Relaxed surfaces of Ta3B4 (Immm)

Miller indices refer to the conventional cell with roughly a = 3.3 Å, b = 14.0 Å, c = 3.1 Å. A slab's termination, or an adsorbate's site, needn't be the most stable one. Unless it was free, the lattice is the bulk crystal's, which may come from another functional.

A (121) slab (20 B and 15 Ta atoms), relaxed in r2SCAN:
35
Lattice="4.5404 0 0 -0.1066 7.3627 0 0 0 24.5365" pbc="T T F"
B 0.15 1.126 7.503
Ta 2.396 1.733 7.748
B 3.528 5.438 7.732
B 3.488 7.143 7.86
Ta 1.225 6.339 8.049
B 2.391 4.174 8.129
Ta 0.132 3.49 8.25
B 2.488 0.387 9.636
B 1.299 4.762 9.826
Ta 0.212 1.071 9.851
Ta 3.56 5.616 10.123
Ta 2.486 2.808 10.362
B 1.297 6.466 10.371
B 0.217 3.504 10.591
B 0.208 7.043 11.789
Ta 2.58 0.377 12.005
B 3.674 4.068 11.989
Ta 1.402 4.918 12.268
Ta 0.33 2.096 12.531
B 3.67 5.769 12.548
B 2.595 2.794 12.748
B 2.586 6.332 13.946
B 1.506 3.37 14.165
Ta 0.317 7.028 14.174
Ta 3.784 4.22 14.413
Ta 2.698 1.402 14.686
B 1.504 5.074 14.711
B 0.422 2.087 14.9
Ta 2.671 6.347 16.287
B 0.413 5.662 16.408
Ta 1.578 3.497 16.487
B 3.855 2.693 16.677
Ta 0.514 0.74 16.789
B 3.815 4.398 16.805
B 2.76 1.347 17.033

A (010) slab (8 B and 6 Ta atoms), relaxed in r2SCAN:
14
Lattice="3.1342 0 0 0 3.2851 0 0 0 27.0931" pbc="T T F"
Ta 0 0 7.502
B 1.567 1.643 8.179
B 0 1.643 9.108
Ta 1.567 0 10.046
B 0 1.643 10.942
B 1.567 1.643 11.907
Ta 0 0 12.639
Ta 1.567 1.643 14.454
B 0 0 15.186
B 1.567 0 16.151
Ta 0 1.643 17.048
B 1.567 0 17.985
B 0 0 18.914
Ta 1.567 1.643 19.591

A (101) slab (40 B and 30 Ta atoms), relaxed in r2SCAN:
70
Lattice="4.5404 0 0 0 14.0095 0 0 0 26.2385" pbc="T T F"
B 1.12 6.166 7.548
B 1.12 7.843 7.548
Ta 3.375 7.005 7.695
B 0.04 4.974 8.193
B 0.04 9.035 8.193
B 2.313 1.956 8.61
Ta 0.006 2.625 8.645
Ta 2.303 4.435 8.614
Ta 2.303 9.574 8.614
Ta 0.006 11.385 8.645
B 2.313 12.053 8.61
B 1.213 0.881 9.493
B 1.213 13.129 9.493
Ta 3.474 0 9.681
B 3.434 6.129 9.797
Ta 1.166 7.005 9.821
B 3.434 7.88 9.797
B 0.125 1.857 10.822
Ta 0.099 4.412 10.841
Ta 0.099 9.598 10.841
B 0.125 12.152 10.822
Ta 2.381 2.609 10.86
B 2.358 5.138 10.869
B 2.358 8.871 10.869
Ta 2.381 11.4 10.86
Ta 1.297 0 11.913
B 3.575 0.896 11.924
B 3.575 13.113 11.924
B 1.276 6.113 12.048
Ta 3.536 7.005 12.032
B 1.276 7.896 12.048
B 2.495 1.868 13.104
Ta 0.212 2.599 13.108
Ta 2.485 4.406 13.131
B 0.202 5.137 13.134
B 0.202 8.873 13.134
Ta 2.485 9.603 13.131
Ta 0.212 11.411 13.108
B 2.495 12.141 13.104
Ta 3.701 0 14.206
B 1.421 0.892 14.191
B 1.421 13.118 14.191
B 3.662 6.108 14.315
Ta 1.4 7.005 14.325
B 3.662 7.901 14.315
B 0.338 1.866 15.37
Ta 2.598 2.593 15.397
Ta 0.316 4.396 15.378
B 2.572 5.148 15.416
B 2.572 8.862 15.416
Ta 0.316 9.614 15.378
Ta 2.598 11.416 15.397
B 0.338 12.143 15.37
Ta 1.53 0 16.418
B 3.803 0.876 16.441
B 3.803 13.134 16.441
Ta 3.763 7.005 16.558
B 1.483 6.124 16.746
B 1.483 7.886 16.746
Ta 0.393 2.569 17.624
Ta 2.691 4.38 17.593
B 0.384 5.048 17.629
B 0.384 8.961 17.629
Ta 2.691 9.629 17.593
Ta 0.393 11.44 17.624
B 2.657 2.031 18.046
B 2.657 11.979 18.046
Ta 3.862 0 18.543
B 1.576 0.839 18.69
B 1.576 13.171 18.69

A (150) slab (20 B and 15 Ta atoms), relaxed in r2SCAN:
35
Lattice="3.1342 0 0 1.5671 10.7942 0 0 0 24.1908" pbc="T T F"
B 3.134 5.779 7.468
B 1.567 9.961 7.556
Ta 3.134 3.404 7.768
B 1.567 5.135 7.795
Ta 1.567 7.537 7.915
B 3.134 9.312 7.875
Ta 1.567 0.877 7.987
B 3.134 1.672 9.577
B 3.134 8.188 9.57
Ta 3.134 5.843 9.816
Ta 1.567 9.996 9.978
Ta 1.567 3.388 10.115
B 1.567 1.03 10.314
B 1.567 7.549 10.285
B 3.134 10.669 11.697
B 3.134 4.151 11.761
Ta 3.134 8.315 11.934
Ta 3.134 1.703 12.095
Ta 1.567 5.886 12.257
B 1.567 10.05 12.43
B 1.567 3.532 12.494
B 1.567 2.376 13.876
B 3.134 6.651 13.906
Ta 1.567 0.018 14.076
Ta 3.134 4.204 14.213
Ta 1.567 8.358 14.375
B 3.134 1.734 14.614
B 1.567 6.013 14.62
Ta 1.567 2.529 16.203
B 1.567 4.888 16.316
Ta 3.134 6.663 16.275
Ta 0 0.002 16.423
B 3.134 9.065 16.396
B 3.134 4.239 16.634
B 1.567 8.421 16.723

A (141) slab (24 B and 18 Ta atoms), relaxed in r2SCAN:
42
Lattice="4.5404 0 0 2.0569 8.3448 0 0 0 25.395" pbc="T T F"
B 5.66 5.713 7.512
Ta 2.27 3.76 7.585
B 4.546 4.433 7.874
B 0.157 0.313 8.081
Ta 3.352 6.517 8.081
B 5.631 7.314 8.119
Ta 2.391 0.922 8.433
Ta 4.662 2.487 9.271
B 3.477 4.535 9.383
B 2.39 3.095 9.748
Ta 5.725 5.285 9.882
B 4.547 7.468 9.939
B 3.458 6.038 10.346
Ta 2.268 8.055 10.35
B 1.288 3.285 11.234
Ta 2.478 1.251 11.251
B 4.751 1.866 11.638
Ta 3.559 4.031 11.747
B 2.377 6.221 11.85
B 1.292 4.778 12.248
Ta 4.64 6.815 12.231
B 3.675 2.052 13.147
Ta 0.327 0.015 13.164
B 2.59 0.608 13.545
Ta 1.408 2.799 13.648
B 4.756 4.964 13.757
Ta 2.489 5.578 14.144
B 3.679 3.544 14.161
B 1.509 0.792 15.049
Ta 4.756 7.119 15.045
Ta 3.783 1.544 15.513
B 2.477 7.707 15.456
B 2.577 3.735 15.647
B 1.49 2.295 16.012
Ta 4.846 4.342 16.124
Ta 2.576 5.908 16.962
Ta 1.615 0.313 17.314
B 4.81 6.516 17.314
B 5.933 7.861 17.276
B 4.962 2.396 17.521
Ta 2.697 3.07 17.81
B 3.848 1.116 17.883
